Relaxed structures from a DFT study of these cases:
- an O vacancy with added N near the interface of amorphous Al2O3 on amorphous In3GaZn2O8
- an O vacancy near the interface of amorphous Al2O3 on amorphous In3GaZn2O8

They can include metastable forms and reference structures, such as a clean host or a free molecule. Learned potentials proposed many of the starting structures, and made any amorphous part.

A periodic cell (Al52Ga10In30NO157Zn20, charge +1), relaxed in r2SCAN:
270
Lattice="11 0 0 0 11 0 0 0 26.1985" pbc="T T T"
O 7.614 9.437 0.223
O 0.381 10.078 0.182
In 8.307 3.586 0.435
Zn 7.005 0.223 0.596
In 2.592 3.729 0.59
Zn 3.65 0.341 0.69
O 5.602 7.172 0.669
Ga 5.751 5.282 1.018
In 9.476 9.106 1.042
O 6.037 3.219 1.085
In 3.499 7.487 1.132
O 1.331 7.726 1.15
O 9.172 5.269 1.222
O 3.878 5.204 1.442
In 0.129 5.984 1.355
Zn 0.094 2.424 1.62
O 3.329 9.712 1.708
O 3.338 2.001 1.813
O 9.22 2.341 1.812
Zn 1.425 9.904 1.89
O 1.09 4.004 2.219
O 5.959 0 2.253
O 9.414 7.594 2.529
O 9.028 10.576 2.486
O 0.945 0.888 2.586
In 5.515 1.979 2.58
O 6.421 5.465 2.809
Zn 8.434 5.808 2.981
O 4.073 7.397 3.171
Zn 4.165 4.705 3.341
Ga 10.46 0.132 3.494
Ga 2.526 1.707 3.517
O 0.754 6.498 3.532
O 0.444 9.509 3.618
In 4.148 9.542 3.649
Zn 8.895 2.684 3.667
Ga 10.545 7.846 3.916
In 7.336 10.585 3.891
O 7.194 1.821 3.963
O 4.465 2.93 4.038
O 9.528 4.45 4.16
In 0.697 4.482 4.277
Zn 2.558 6.94 4.348
In 5.992 6.972 4.301
O 6.025 9.056 4.334
O 3.305 0.285 4.427
O 2.885 5.096 4.7
O 10.108 1.355 4.801
O 1.637 2.611 4.88
O 8.015 6.706 4.959
O 2.849 8.627 5.268
O 8.803 9.944 5.32
Zn 1.123 9.436 5.496
In 5.861 2.413 5.614
O 10.678 8.008 5.757
O 6.618 4.267 5.975
In 8.646 4.854 6.056
O 4.93 6.739 6.074
O 6.617 0.533 6.152
In 8.757 0.784 6.347
Zn 3.331 0.374 6.391
Zn 0.682 1.704 6.363
O 0.737 4.898 6.378
In 2.67 3.96 6.478
In 8.596 8.147 6.475
O 4.059 2.179 6.648
O 1.196 10.754 6.897
N 8.84 2.896 6.99
Zn 0.306 6.598 7.067
In 3.837 8.13 7.105
Zn 5.618 5.345 7.192
O 10.212 2.467 7.437
O 9.33 6.294 7.508
O 4.211 10.166 7.624
O 7.048 8.636 7.717
O 1.668 7.836 7.849
O 1.808 2.539 7.875
In 6.343 10.646 8.042
O 3.972 4.594 8.102
Ga 0.889 9.542 8.308
O 8.386 0.393 8.393
In 3.885 2.47 8.741
O 5.957 1.741 8.913
In 7.91 2.507 8.892
O 6.57 5.625 8.852
O 10.174 9.19 8.902
O 4.299 7.763 9.14
In 0.271 3.077 9.245
Zn 8.565 5.543 9.19
In 6.529 7.775 9.58
Zn 2.153 7.483 9.816
O 9.305 3.854 9.857
O 1.845 9.611 9.89
In 3.988 9.904 9.906
O 3.443 0.92 10.019
In 4.638 5.332 10.035
O 6.094 9.871 10.044
O 10.932 1.186 10.122
In 9.299 10.951 10.222
O 1.787 3.834 10.436
O 8.474 7.127 10.389
Ga 10.092 8.014 10.374
Zn 1.626 0.481 10.617
O 0.438 6.834 10.6
O 4.554 3.317 10.695
O 7.962 1.576 10.909
Zn 5.859 1.71 10.913
O 3.096 6.396 11.123
O 5.932 6.451 11.284
Ga 2.964 2.917 11.642
O 9.835 9.448 11.591
In 1.331 5.377 11.931
In 9.08 2.944 12.034
O 3.76 9.508 12.035
Zn 7.775 6.458 12.187
O 2.087 1.414 12.266
In 4.504 7.456 12.395
O 10.789 3.947 12.502
O 5.344 1.212 12.672
O 7.932 4.592 12.714
O 6.235 8.568 12.823
Zn 5.543 10.331 12.808
O 2.882 4.218 12.906
O 10.022 1.343 13.285
Ga 9.912 8.923 13.36
Ga 0.842 1.464 13.585
O 8.697 7.53 13.572
In 2.456 9.442 13.649
O 0.623 8.377 13.772
O 3.352 7.514 14.047
O 0.815 5.686 14.054
Ga 5.931 1.953 14.231
Al 10.936 4.207 14.233
O 5.646 3.809 14.296
Al 7.425 4.208 14.347
O 7.747 2.41 14.41
Zn 3.847 4.463 14.445
O 1.359 10.976 14.537
In 7.167 8.585 14.65
O 6.393 10.572 14.697
O 0.949 2.873 14.757
O 9.398 9.911 14.864
Al 0.743 7.106 15.003
In 9.178 1.067 15.232
O 9.495 4.434 15.263
O 7.275 5.67 15.426
O 3.092 9.414 15.721
O 4.057 5.799 15.93
O 10.211 7.276 15.923
Al 3.644 7.663 15.877
O 5.281 1.595 15.978
Al 8.959 6.007 16.021
O 5.63 7.712 15.964
Al 1.848 10.557 16.241
Al 6.176 0.098 16.348
O 3.032 3.552 16.281
O 1.927 6.913 16.256
Al 5.759 5.896 16.447
Al 9.775 8.98 16.373
Al 1.253 2.656 16.528
O 10.418 2.065 16.712
Al 2.39 5.219 16.706
O 8.085 8.476 16.669
O 7.871 0.41 16.817
O 2.107 1.161 16.86
O 0.318 9.759 16.918
Al 4.559 2.903 16.969
O 0.68 4.356 17.015
Al 9.784 3.654 17.28
O 5.726 4.223 17.268
O 5.511 9.873 17.417
Al 6.532 8.302 17.52
O 8.898 5.243 17.629
O 8.047 2.94 17.766
O 3.864 7.786 17.872
O 6.606 6.456 18
Al 7.268 4.494 18.132
O 2.61 10.296 18.228
Al 7.936 1.298 18.339
Al 4.093 9.437 18.355
O 4.209 2.074 18.462
O 2.566 5.333 18.456
Al 2.561 1.168 18.698
Al 0.853 9.666 18.654
O 1.446 2.612 18.756
Al 2.702 6.999 18.944
O 10.219 3.549 19.121
Al 1.1 4.414 19.052
O 6.479 0.677 19.151
O 1.333 8.055 19.162
O 10.146 9.146 19.227
O 6.827 8.603 19.269
O 9.328 0.948 19.369
O 0.06 5.818 19.429
O 0.787 0.253 19.528
Al 10.887 1.908 19.485
Al 7.218 6.874 19.711
O 7.492 4.792 19.882
Al 9.441 5.095 19.881
Al 10.664 7.497 19.893
Al 5.08 1.617 19.965
O 8.93 6.87 20.032
O 4.537 9.424 20.145
Al 9.48 10.405 20.237
Al 6.384 10.073 20.278
O 3.341 0.95 20.408
O 3.428 6.848 20.543
O 1.846 4.355 20.871
O 5.936 6.465 20.89
O 5.921 2.901 20.956
O 7.976 10.27 21.061
O 0.444 1.946 21.233
Al 6.148 4.702 21.3
Al 4.824 7.834 21.297
Al 0.958 0.233 21.415
O 5.577 0.439 21.375
O 2.086 9.866 21.535
Al 3.792 10.548 21.458
O 9.842 4.69 21.578
Al 2.941 5.545 21.615
O 0.146 7.492 21.611
O 10.422 10.436 21.709
Al 1.381 3.131 22.044
O 6.154 8.858 21.997
O 4.367 4.642 22.191
Al 6.535 1.747 22.276
Al 1.704 8.19 22.374
Al 0.102 5.797 22.471
O 3.616 8.287 22.599
Al 7.568 9.621 22.645
O 8.198 2.342 22.674
O 7.19 4.896 22.811
O 1.871 6.33 22.783
Al 8.842 4.165 22.948
O 2.771 2.455 22.982
O 0.621 4.059 23.288
O 3.982 10.941 23.267
O 1.011 0.457 23.405
Al 10.462 10.028 23.402
Al 4.151 3.449 23.478
O 8.987 8.933 23.463
O 7.042 0.122 23.561
O 5.613 2.455 23.653
O 9.803 5.91 23.726
Al 2.651 0.892 23.835
O 0.751 8.834 23.861
O 4.995 6.447 24.148
Al 8.581 1.561 24.239
Al 6.552 5.782 24.214
Al 4.131 7.918 24.221
Al 5.415 10.802 24.297
Al 9.241 7.404 24.389
O 9.839 0.344 24.554
O 9.345 3.409 24.607
O 7.551 7.129 24.824
O 5.371 9.116 24.838
Al 0.09 3.828 24.916
Al 0.542 0.617 25.321
O 4.034 3.433 25.265
O 2.82 8.052 25.369
O 2.359 0.636 25.512
Al 5.729 2.637 25.524
O 7.514 1.831 25.647
O 6.625 4.629 25.558
Al 1.03 8.404 25.617
O 5.222 0.801 25.764
O 0.453 2.329 25.848
O 10.267 7.743 25.793
Al 6.542 8.203 25.819
O 1.015 4.944 25.914

A periodic cell (Al52Ga10In30NO157Zn20, net moment 1 μB), relaxed in r2SCAN:
270
Lattice="11 0 0 0 11 0 0 0 26.1985" pbc="T T T"
O 7.547 9.469 0.222
O 0.339 10.062 0.19
In 8.246 3.512 0.402
In 2.562 3.732 0.642
O 5.547 7.157 0.626
Zn 6.966 0.241 0.785
Zn 3.612 0.331 0.762
O 9.226 5.177 1.008
Ga 5.734 5.263 1.044
O 5.984 3.182 1.145
In 3.465 7.44 1.093
O 1.315 7.728 1.141
In 9.405 9.104 1.05
O 3.86 5.203 1.423
In 0.091 6.024 1.394
Zn 0.054 2.391 1.622
O 9.184 2.238 1.721
O 3.273 9.668 1.721
O 3.296 2.021 1.908
Zn 1.339 9.709 1.945
O 1.046 3.952 2.252
O 5.868 0.104 2.39
O 9.44 7.488 2.378
O 8.857 10.528 2.524
O 0.872 0.77 2.569
O 6.535 5.612 2.747
Zn 8.473 5.712 2.729
In 5.34 2.102 2.783
O 3.92 7.253 3.154
Zn 4.12 5.153 3.43
Ga 10.318 0.063 3.501
Ga 2.353 1.522 3.472
Zn 8.88 2.712 3.55
O 0.574 6.495 3.582
O 0.239 9.417 3.608
In 4.249 9.431 3.564
O 7.169 1.941 3.946
O 9.456 4.488 4.016
Ga 10.196 7.715 4.079
In 7.251 10.674 4.087
O 4.72 3.485 4.203
O 6.127 8.92 4.199
O 3.603 0.378 4.258
In 0.653 4.428 4.288
Zn 2.314 7.091 4.298
In 6.398 6.875 4.527
O 10.077 1.474 4.618
O 2.655 5.242 4.807
O 1.753 2.55 4.886
O 8.528 7.071 4.96
O 2.863 8.746 5.187
Zn 1.107 9.506 5.394
O 8.867 10.104 5.449
In 6.312 2.87 5.634
O 6.821 4.976 5.7
O 10.823 8.062 5.863
Zn 4.36 0.473 6.036
O 6.424 0.479 6.019
In 8.991 4.954 6.082
O 4.951 6.867 6.057
In 3.08 3.843 6.22
O 0.187 4.831 6.298
In 9.04 0.965 6.391
Zn 0.998 1.624 6.481
O 4.502 2.337 6.614
N 8.207 3.026 6.803
In 8.872 8.351 6.769
O 0.964 10.694 6.872
Zn 0.396 6.555 7.061
In 3.827 8.234 7.058
Zn 5.728 5.552 7.218
O 10.408 2.141 7.472
O 4.293 10.252 7.572
O 9.398 6.4 7.654
O 2.058 2.717 7.754
O 1.738 7.784 7.842
O 7.106 8.638 7.761
O 4.137 4.636 8.046
In 6.439 10.652 8.015
Ga 0.889 9.481 8.238
O 8.418 0.384 8.367
In 4.021 2.49 8.693
In 7.991 2.5 8.848
O 10.157 9.12 8.847
O 6.618 5.68 8.902
O 6.022 1.687 8.952
In 0.367 3.031 9.12
O 4.31 7.875 9.13
Zn 8.599 5.555 9.222
In 6.54 7.823 9.634
O 9.381 3.841 9.775
Zn 2.237 7.499 9.801
O 1.851 9.631 9.816
In 4.009 9.992 9.855
O 3.391 0.998 9.999
In 4.712 5.302 10.03
O 6.117 9.92 10.066
O 10.931 1.238 10.212
In 9.334 10.953 10.197
O 1.822 3.77 10.393
O 8.497 7.135 10.441
Ga 10.127 7.981 10.366
Zn 1.605 0.442 10.624
O 0.512 6.853 10.606
O 4.622 3.302 10.678
O 8.017 1.576 10.888
Zn 5.958 1.714 10.927
O 3.152 6.36 11.09
O 5.95 6.458 11.31
Ga 3.01 2.82 11.573
O 9.89 9.448 11.56
In 9.174 2.942 11.942
In 1.398 5.329 11.88
O 3.735 9.525 12.002
Zn 7.794 6.414 12.19
O 2.111 1.349 12.281
In 4.497 7.48 12.367
O 10.836 3.967 12.461
O 5.35 1.229 12.664
O 7.949 4.534 12.656
O 6.22 8.594 12.808
Zn 5.532 10.349 12.783
O 2.909 4.129 12.857
O 10.03 1.362 13.284
Ga 9.914 8.916 13.334
Ga 0.851 1.452 13.58
O 8.688 7.534 13.556
In 2.455 9.457 13.643
O 0.624 8.375 13.763
O 0.879 5.666 14.038
O 3.354 7.526 14.032
Ga 5.924 1.966 14.235
Al 10.953 4.211 14.191
O 5.668 3.821 14.278
Al 7.48 4.189 14.318
O 7.733 2.391 14.45
Zn 3.856 4.452 14.398
In 7.152 8.581 14.634
O 1.342 10.966 14.556
O 0.944 2.87 14.743
O 6.38 10.564 14.694
O 9.397 9.904 14.843
Al 0.753 7.091 14.977
O 9.466 4.456 15.135
In 9.167 1.057 15.222
O 7.269 5.669 15.387
O 3.077 9.402 15.725
O 4.048 5.778 15.903
O 10.21 7.257 15.892
Al 3.637 7.649 15.866
O 5.258 1.583 15.974
Al 8.959 5.982 15.973
O 5.62 7.696 15.955
O 1.921 6.899 16.249
Al 6.163 0.088 16.343
O 3.014 3.535 16.282
Al 9.769 8.96 16.345
Al 1.831 10.54 16.259
Al 5.758 5.871 16.412
Al 1.235 2.646 16.51
O 10.4 2.061 16.697
Al 2.378 5.202 16.696
O 8.078 8.469 16.654
O 7.858 0.395 16.82
O 2.074 1.151 16.878
O 0.295 9.741 16.932
Al 4.54 2.888 16.971
O 0.654 4.333 17.02
Al 9.776 3.617 17.334
O 5.72 4.204 17.25
O 5.497 9.856 17.409
Al 6.526 8.283 17.509
O 8.886 5.203 17.571
O 8.036 2.913 17.793
O 3.851 7.766 17.87
O 6.606 6.431 17.981
Al 7.259 4.478 18.12
O 2.589 10.277 18.228
Al 7.919 1.267 18.351
Al 4.079 9.42 18.351
O 4.192 2.06 18.468
O 2.546 5.315 18.451
Al 2.538 1.153 18.716
Al 0.834 9.649 18.672
O 1.427 2.599 18.791
Al 2.691 6.98 18.945
Al 1.092 4.396 19.072
O 6.46 0.649 19.157
O 10.196 3.525 19.15
O 1.316 8.03 19.163
O 6.81 8.575 19.26
O 10.137 9.127 19.259
O 9.317 0.925 19.379
O 0.036 5.79 19.437
Al 10.876 1.887 19.521
O 0.776 0.239 19.552
Al 7.199 6.844 19.703
O 7.483 4.771 19.875
Al 9.424 5.069 19.922
Al 10.648 7.472 19.903
Al 5.061 1.589 19.973
O 8.911 6.843 20.034
O 4.514 9.4 20.142
Al 6.361 10.038 20.286
Al 9.462 10.386 20.259
O 3.329 0.923 20.413
O 3.41 6.816 20.546
O 1.817 4.341 20.895
O 5.912 6.432 20.877
O 5.898 2.874 20.968
O 7.953 10.248 21.068
O 0.421 1.934 21.265
Al 6.12 4.674 21.315
Al 4.804 7.806 21.293
O 5.552 0.407 21.381
Al 0.938 0.221 21.457
O 2.06 9.85 21.54
Al 3.773 10.521 21.479
O 9.823 4.659 21.608
Al 2.922 5.527 21.636
O 0.127 7.462 21.619
O 10.397 10.428 21.733
O 6.14 8.826 21.975
Al 1.354 3.122 22.082
O 4.341 4.607 22.202
Al 6.491 1.715 22.3
Al 1.679 8.18 22.382
Al 0.085 5.777 22.506
O 3.599 8.288 22.585
O 8.155 2.309 22.68
Al 7.533 9.601 22.653
O 7.163 4.873 22.824
O 1.859 6.325 22.798
O 2.745 2.439 23.002
Al 8.807 4.121 22.964
O 0.611 4.064 23.328
O 3.962 10.932 23.29
O 1.001 0.444 23.427
Al 10.422 10.007 23.424
Al 4.122 3.429 23.51
O 8.95 8.909 23.466
O 7.005 0.101 23.565
O 5.569 2.417 23.682
O 9.778 5.892 23.746
Al 2.636 0.883 23.877
O 0.723 8.826 23.853
O 4.964 6.427 24.097
Al 6.516 5.759 24.234
Al 4.106 7.901 24.21
Al 8.53 1.519 24.25
Al 5.389 10.796 24.344
Al 9.205 7.382 24.405
O 9.812 0.327 24.56
O 9.321 3.365 24.595
O 7.514 7.114 24.84
O 5.343 9.094 24.82
Al 0.052 3.844 24.961
Al 0.516 0.604 25.349
O 3.985 3.393 25.295
O 2.78 8.034 25.341
O 2.334 0.623 25.553
O 7.447 1.785 25.647
Al 5.666 2.587 25.584
O 6.566 4.599 25.572
Al 0.991 8.405 25.61
O 5.169 0.767 25.816
O 10.236 7.759 25.779
Al 6.509 8.207 25.827
O 0.435 2.325 25.856
O 1.003 4.949 25.958

A periodic cell (Al52Ga10In30NO157Zn20, charge -1), relaxed in r2SCAN:
270
Lattice="11 0 0 0 11 0 0 0 26.1985" pbc="T T T"
O 7.621 9.463 0.193
O 0.365 10.072 0.222
In 8.278 3.543 0.478
O 5.555 7.181 0.591
Zn 7.01 0.221 0.706
Zn 3.607 0.312 0.71
In 2.656 3.798 0.677
O 6.061 3.207 1.091
Ga 5.789 5.314 1.06
In 9.46 9.122 1.084
O 9.252 5.157 1.209
In 3.505 7.46 1.177
O 1.36 7.736 1.168
In 0.112 6.055 1.394
Zn 0.141 2.411 1.649
O 3.957 5.2 1.568
O 3.306 9.68 1.72
O 3.299 1.982 1.751
O 9.256 2.273 1.781
Zn 1.396 9.835 2
O 1.107 4.019 2.224
O 5.928 0.004 2.319
O 9.561 7.501 2.37
O 0.96 0.86 2.607
In 5.45 1.982 2.578
O 8.926 10.529 2.572
O 6.618 5.616 2.709
Zn 8.541 5.757 2.973
O 4.048 7.363 3.223
Ga 10.414 0.155 3.472
Ga 2.602 1.754 3.548
Zn 8.886 2.734 3.612
In 4.225 9.489 3.628
Zn 4.371 4.823 3.67
O 0.636 6.546 3.654
O 0.291 9.474 3.659
O 7.147 1.95 3.892
O 4.307 2.871 3.989
Ga 10.231 7.777 4.095
In 7.271 10.697 4.116
O 9.571 4.449 4.25
In 0.755 4.494 4.243
O 6.109 8.988 4.221
Zn 2.441 7.043 4.301
O 3.3 0.231 4.384
In 6.239 6.931 4.482
O 10.04 1.45 4.673
O 2.809 5.211 4.79
O 8.424 7.171 4.806
O 1.658 2.627 4.914
O 5.779 4.896 5.215
O 2.896 8.638 5.331
Zn 1.183 9.524 5.429
In 6.065 2.78 5.564
O 8.676 10.181 5.651
O 6.152 0.49 5.947
O 10.737 8.136 5.903
Zn 4.135 0.535 6.104
In 9.444 4.372 6.415
O 0.6 4.909 6.406
In 8.958 1.12 6.456
Zn 0.945 1.614 6.451
In 2.714 4.009 6.473
O 5.439 7.188 6.462
O 4.242 2.443 6.614
N 7.84 3.01 6.687
In 8.694 8.269 6.676
O 0.956 10.719 6.908
Zn 5.66 5.391 7.132
Zn 0.369 6.685 7.071
In 3.875 8.256 7.189
O 10.398 2.496 7.285
O 9.38 6.247 7.541
O 4.233 10.316 7.685
O 1.954 2.609 7.893
O 1.741 7.837 7.926
In 6.4 10.749 7.954
O 3.951 4.786 8.087
O 7.25 8.792 8.069
Ga 0.846 9.523 8.278
O 8.319 0.594 8.395
In 3.918 2.508 8.706
In 7.629 2.804 8.797
O 6.646 4.912 8.818
O 5.851 1.66 8.927
O 10.13 9.155 8.881
In 0.258 3.001 9.151
Zn 8.489 5.608 9.164
O 4.351 8.016 9.3
O 9.303 3.86 9.741
Zn 2.204 7.542 9.871
In 6.523 8.138 9.905
O 1.799 9.67 9.876
In 3.939 10.12 9.897
In 4.74 5.263 9.998
O 3.26 1.094 10.114
In 9.148 0.018 10.185
O 10.801 1.236 10.219
O 6.065 10.185 10.233
O 1.725 3.738 10.432
O 8.455 7.145 10.405
Ga 10.092 8.032 10.374
Zn 1.458 0.442 10.676
O 4.575 3.298 10.684
O 0.475 6.91 10.69
Zn 5.883 1.651 10.919
O 7.885 1.659 10.906
O 3.136 6.321 11.079
O 5.972 6.475 11.18
Ga 2.953 2.75 11.546
O 9.756 9.49 11.564
In 9.127 2.972 11.878
In 1.367 5.298 11.874
O 3.718 9.527 12.022
Zn 7.816 6.389 12.159
O 2.021 1.31 12.324
In 4.455 7.465 12.303
O 10.756 3.997 12.483
O 5.266 1.222 12.69
O 7.916 4.55 12.686
O 6.224 8.552 12.707
Zn 5.531 10.338 12.73
O 2.857 4.066 12.852
O 9.972 1.388 13.3
Ga 9.889 8.936 13.323
O 8.676 7.528 13.54
Ga 0.787 1.439 13.622
In 2.433 9.47 13.64
O 0.601 8.373 13.74
O 3.363 7.528 14.009
O 0.874 5.647 14.051
Ga 5.865 1.998 14.214
Al 10.923 4.205 14.209
O 5.622 3.849 14.285
Al 7.433 4.189 14.331
Zn 3.794 4.45 14.377
O 7.672 2.401 14.484
In 7.116 8.533 14.588
O 1.286 10.944 14.58
O 6.35 10.492 14.666
O 0.913 2.867 14.765
O 9.382 9.907 14.841
Al 0.738 7.09 14.958
In 9.135 1.069 15.221
O 9.467 4.441 15.213
O 7.257 5.667 15.397
O 3.065 9.4 15.713
Al 3.623 7.646 15.844
O 4.026 5.774 15.893
O 10.203 7.254 15.88
O 5.606 7.684 15.935
O 5.232 1.565 15.954
Al 8.938 6.001 15.997
O 1.91 6.909 16.231
Al 6.144 0.067 16.301
O 2.999 3.533 16.287
Al 9.757 8.957 16.328
Al 1.817 10.531 16.261
Al 5.732 5.861 16.41
Al 1.228 2.645 16.532
O 8.071 8.428 16.629
O 10.388 2.055 16.716
Al 2.361 5.209 16.686
O 7.832 0.387 16.797
O 2.074 1.143 16.871
O 0.283 9.729 16.934
Al 4.527 2.876 16.961
O 0.647 4.346 17.019
O 5.704 4.197 17.247
Al 9.763 3.639 17.291
O 5.492 9.847 17.39
Al 6.519 8.276 17.491
O 8.871 5.224 17.596
O 8.024 2.919 17.77
O 3.848 7.763 17.859
O 6.58 6.428 17.977
Al 7.245 4.478 18.119
O 2.589 10.269 18.22
Al 7.908 1.269 18.326
Al 4.081 9.415 18.344
O 2.541 5.325 18.441
O 4.193 2.055 18.465
Al 2.535 1.15 18.708
Al 0.831 9.646 18.668
O 1.426 2.607 18.755
Al 2.694 6.984 18.944
O 6.46 0.648 19.142
O 10.191 3.536 19.125
Al 1.081 4.405 19.055
O 1.317 8.03 19.16
O 6.816 8.58 19.24
O 10.137 9.13 19.259
O 9.311 0.928 19.353
O 0.033 5.802 19.43
O 0.779 0.249 19.523
Al 10.867 1.896 19.484
Al 7.195 6.85 19.696
O 7.481 4.773 19.869
Al 9.421 5.076 19.904
Al 10.647 7.479 19.907
Al 5.071 1.59 19.973
O 8.907 6.851 20.032
O 4.519 9.397 20.131
Al 9.461 10.397 20.246
Al 6.364 10.037 20.278
O 3.321 0.928 20.409
O 3.414 6.825 20.545
O 1.821 4.347 20.879
O 5.915 6.432 20.87
O 5.927 2.866 20.966
O 7.956 10.26 21.056
O 0.428 1.95 21.225
Al 6.135 4.672 21.313
Al 4.812 7.803 21.308
Al 0.947 0.234 21.428
O 5.554 0.408 21.361
O 2.062 9.848 21.513
Al 3.777 10.52 21.463
O 9.838 4.675 21.591
Al 2.928 5.528 21.625
O 0.135 7.477 21.621
O 10.404 10.442 21.71
O 6.159 8.825 21.955
Al 1.354 3.128 22.066
O 4.351 4.606 22.177
Al 6.533 1.698 22.309
Al 1.692 8.192 22.387
Al 0.095 5.79 22.496
O 3.608 8.303 22.594
Al 7.544 9.613 22.648
O 8.193 2.336 22.697
O 7.182 4.892 22.814
O 1.867 6.329 22.788
O 2.753 2.459 22.995
Al 8.839 4.176 22.976
O 0.612 4.069 23.316
O 3.967 10.944 23.263
O 1.002 0.465 23.366
Al 10.454 10.039 23.409
O 6.987 0.109 23.525
Al 4.141 3.441 23.498
O 8.977 8.941 23.456
O 5.594 2.435 23.661
O 9.77 5.918 23.719
Al 2.63 0.886 23.833
O 0.753 8.853 23.864
O 4.995 6.45 24.044
Al 6.545 5.785 24.225
Al 4.126 7.911 24.225
Al 8.634 1.62 24.278
Al 5.392 10.814 24.321
Al 9.235 7.417 24.402
O 9.848 0.351 24.56
O 9.363 3.406 24.616
O 7.54 7.144 24.82
O 5.369 9.116 24.811
Al 0.115 3.83 24.971
O 4.037 3.452 25.278
Al 0.535 0.6 25.372
O 2.815 8.029 25.367
O 2.341 0.568 25.492
Al 5.718 2.626 25.544
O 7.507 1.808 25.642
O 6.624 4.64 25.563
Al 1.035 8.415 25.64
O 5.202 0.797 25.787
O 10.278 7.76 25.777
Al 6.54 8.231 25.818
O 0.454 2.313 25.856
O 1.045 4.958 25.948
